Relaxed surfaces of CsClO3 (R3m)

Miller indices refer to the conventional cell with roughly a = 6.4 Å, c = 8.2 Å. A slab's termination, or an adsorbate's site, needn't be the most stable one. Unless it was free, the lattice is the bulk crystal's, which may come from another functional.

A (0001) slab (6 Cl, 6 Cs and 18 O atoms), relaxed in r2SCAN with the first 10 atoms held:
30
Lattice="6.4312 0 0 -3.2156 5.5696 0 0 0 31.1485" pbc="T T F"
Cs 3.216 1.857 13.668
O 0 2.33 14.175
O -1.198 4.405 14.175
O 1.198 4.405 14.175
Cl 0 3.713 14.742
Cs 0 0 16.406
O 3.216 0.473 16.914
O 2.018 2.548 16.914
O 4.413 2.548 16.914
Cl 3.216 1.857 17.481
Cs 0 0 8.346
O 3.216 0.47 8.676
O 2.015 2.55 8.676
O 4.417 2.55 8.676
Cl 3.216 1.857 9.235
Cs 0 3.713 10.984
O 1.196 0.691 11.418
O 5.235 0.691 11.418
O 3.216 4.188 11.418
Cl 0 0 11.993
Cs 0 3.713 19.202
O 1.198 0.691 19.619
O 5.234 0.691 19.619
O 3.216 4.187 19.619
Cl 0 0 20.193
Cs 3.216 1.857 21.879
O 0 2.329 22.361
O -1.199 4.405 22.361
O 1.199 4.405 22.361
Cl 0 3.713 22.919

A (11-20) slab (5 Cl, 5 Cs and 15 O atoms), relaxed in r2SCAN:
25
Lattice="4.6139 0 0 0.2633 6.6122 0 0 0 31.6381" pbc="T T F"
O 2.534 5.303 8.305
Cl 2.472 6.359 9.349
O 0.8 0.233 9.416
Cs 0.201 3.418 9.434
O 2.748 5.669 10.654
O 2.581 2.384 11.391
Cs 0.114 0.163 12.597
Cl 2.351 3.238 12.598
O 0.898 3.591 12.591
O 2.57 2.361 13.787
O 2.717 5.659 14.621
O 0.787 0.283 15.819
Cs 0.223 3.46 15.819
Cl 2.499 6.526 15.819
O 2.717 5.659 17.017
O 2.57 2.361 17.851
Cs 0.114 0.163 19.041
Cl 2.351 3.238 19.04
O 0.898 3.591 19.047
O 2.581 2.384 20.247
O 2.748 5.669 20.984
O 0.8 0.233 22.222
Cs 0.201 3.418 22.204
Cl 2.472 6.359 22.289
O 2.534 5.303 23.333

A (01-15) slab (7 Cl, 7 Cs and 21 O atoms), relaxed in r2SCAN with the first 15 atoms held:
35
Lattice="6.4312 0 0 3.2156 9.6783 0 0 0 26.5764" pbc="T T F"
O 2.018 0.615 11.342
O 4.413 0.615 11.342
Cs 3.216 7.706 11.577
O 6.431 8.304 11.929
Cl 3.216 0.112 12.082
O 2.018 4.952 12.918
O 4.413 4.952 12.918
Cs 6.431 2.364 13.153
O 3.216 2.962 13.505
Cl 3.216 4.449 13.658
O 4.413 9.288 14.494
O 8.449 9.288 14.494
Cs 6.431 6.7 14.729
O 3.216 7.298 15.082
Cl 3.216 8.785 15.234
O 1.207 1.404 8.162
O 5.224 1.404 8.162
Cs 6.431 8.652 8.446
Cl 6.431 0.964 8.91
O 3.216 9.137 8.869
Cs 3.216 3.35 9.686
O 5.231 5.941 9.809
O 7.631 5.941 9.809
O 6.431 3.953 10.433
Cl 6.431 5.441 10.546
Cs 3.216 1.297 16.154
O 5.227 3.992 16.318
O 7.635 3.992 16.318
O 6.431 1.963 16.729
Cl 6.431 3.423 17.001
O 5.235 8.298 17.695
O 7.628 8.298 17.695
Cs 3.216 5.911 17.791
O 6.431 6.373 18.487
Cl 6.431 7.866 18.473

A (01-11) slab (7 Cl, 7 Cs and 21 O atoms), relaxed in r2SCAN with the first 11 atoms held:
35
Lattice="6.4312 0 0 -3.2156 9.9262 0 0 0 27.3178" pbc="T T F"
Cl 3.216 4.496 12.154
O 2.018 0.064 12.8
O 4.413 0.064 12.8
O 3.216 3.25 12.981
Cs 0 2.564 13.088
Cl 3.216 0.145 13.691
O -1.198 5.639 14.337
O 1.198 5.639 14.337
O 0 8.826 14.518
Cs 3.216 8.14 14.625
Cl 0 5.721 15.228
O 1.204 3.266 8.291
O 5.227 3.266 8.291
Cs 3.216 5.547 8.564
Cl 0 3.284 9.169
O -2.011 8.482 9.628
O 2.011 8.482 9.628
Cs 3.216 1.216 9.907
O 0 2.005 9.94
Cl 3.216 8.677 10.49
O 2.019 4.417 11.258
O 4.412 4.417 11.258
O 3.216 7.537 11.466
Cs 0 6.919 11.687
O 1.202 1.3 15.955
O 5.229 1.3 15.955
O 0 4.474 16.032
Cs 3.216 3.885 16.176
Cl 0 1.397 16.844
O -2.022 6.957 17.329
O 2.022 6.957 17.329
Cs 0 9.177 17.631
O 0 0.181 17.701
Cl 3.216 6.865 18.235
O 3.216 5.521 18.834
